Relaxed surfaces of Bi2Ga4O9 (Pbam)

Miller indices refer to the conventional cell with roughly a = 7.9 Å, b = 8.3 Å, c = 5.9 Å. A slab's termination, or an adsorbate's site, needn't be the most stable one. Unless it was free, the lattice is the bulk crystal's, which may come from another functional.

A (001) slab (8 Bi, 16 Ga and 36 O atoms), relaxed in r2SCAN with the first 20 atoms held:
60
Lattice="7.9643 0 0 0 8.3118 0 0 0 26.271" pbc="T T F"
Ga 0 0 11.611
Ga 3.982 4.156 11.611
O 6.928 1.721 11.699
O 2.946 2.435 11.699
O 5.018 5.877 11.699
O 1.036 6.59 11.699
O 1.174 0.569 13.136
Bi 5.375 1.416 13.136
Bi 1.393 2.74 13.136
O 5.156 3.587 13.136
O 2.808 4.725 13.136
Bi 6.572 5.572 13.136
Bi 2.59 6.896 13.136
O 6.791 7.743 13.136
O 6.928 1.721 14.573
O 2.946 2.435 14.573
O 5.018 5.877 14.573
O 1.036 6.59 14.573
Ga 0 0 14.66
Ga 3.982 4.156 14.66
O 1.016 0.382 7.211
O 2.966 4.538 7.211
Bi 1.07 2.44 7.404
Bi 2.912 6.596 7.404
O 7.409 1.958 8.668
O 2.805 2.306 8.665
O 4.538 6.114 8.668
O 1.177 6.462 8.665
Ga 3.744 4.041 8.823
Ga 0.238 8.197 8.823
O 5.015 3.4 10.04
O 6.931 7.556 10.04
Ga 6.787 2.833 10.184
Ga 5.159 6.989 10.184
O 1.193 0.611 10.255
Ga 2.889 1.303 10.254
O 2.789 4.767 10.255
Ga 1.093 5.459 10.254
O 4.168 0.115 10.643
O 7.778 4.271 10.643
O 0.186 4.041 15.628
O 3.796 8.197 15.628
Ga 6.871 2.853 16.017
O 5.175 3.545 16.016
Ga 5.075 7.008 16.017
O 6.771 7.701 16.016
Ga 2.805 1.323 16.087
Ga 1.177 5.479 16.087
O 1.033 0.756 16.231
O 2.949 4.911 16.231
Ga 7.726 0.115 17.448
Ga 4.22 4.271 17.448
O 6.787 1.85 17.606
O 3.427 2.198 17.603
O 5.159 6.006 17.606
O 0.556 6.354 17.603
Bi 5.052 1.716 18.868
Bi 6.894 5.872 18.868
O 4.998 3.773 19.06
O 6.949 7.929 19.06

A (001) slab (8 Bi, 16 Ga and 36 O atoms), relaxed in r2SCAN with the first 30 atoms held:
60
Lattice="7.9643 0 0 0 8.3118 0 0 0 24.8431" pbc="T T F"
O 1.174 0.569 10.183
Bi 5.375 1.416 10.183
Bi 1.393 2.74 10.183
O 5.156 3.587 10.183
O 2.808 4.725 10.183
Bi 6.572 5.572 10.183
Bi 2.59 6.896 10.183
O 6.791 7.743 10.183
O 6.928 1.721 11.62
O 2.946 2.435 11.62
O 5.018 5.877 11.62
O 1.036 6.59 11.62
Ga 0 0 11.708
Ga 3.982 4.156 11.708
O 3.982 0 13.136
O 1.052 0.77 13.136
Ga 2.794 1.357 13.136
Ga 6.776 2.799 13.136
O 5.034 3.386 13.136
O 0 4.156 13.136
O 2.93 4.926 13.136
Ga 1.189 5.513 13.136
Ga 5.171 6.955 13.136
O 6.912 7.542 13.136
Ga 0 0 14.563
Ga 3.982 4.156 14.563
O 6.928 1.721 14.651
O 2.946 2.435 14.651
O 5.018 5.877 14.651
O 1.036 6.59 14.651
O 1.018 0.933 7.146
O 5 3.223 7.146
O 2.965 5.089 7.146
O 6.947 7.379 7.146
Ga 2.694 1.181 7.523
Ga 6.676 2.975 7.523
Ga 1.288 5.337 7.523
Ga 5.271 7.131 7.523
O 3.982 0 7.713
O 0 4.156 7.713
Ga 0 0 8.448
Ga 3.982 4.156 8.448
O 6.907 1.629 8.712
O 2.925 2.527 8.712
O 5.039 5.785 8.712
O 1.057 6.683 8.712
O 1.205 0.634 16.043
O 5.187 3.522 16.043
O 2.778 4.79 16.043
O 6.76 7.677 16.043
Bi 5.458 1.343 16.173
Bi 1.476 2.812 16.173
Bi 6.489 5.499 16.173
Bi 2.507 6.968 16.173
Ga 0 0 17.416
Ga 3.982 4.156 17.416
O 6.935 1.462 17.714
O 2.953 2.694 17.714
O 5.011 5.617 17.714
O 1.029 6.85 17.714
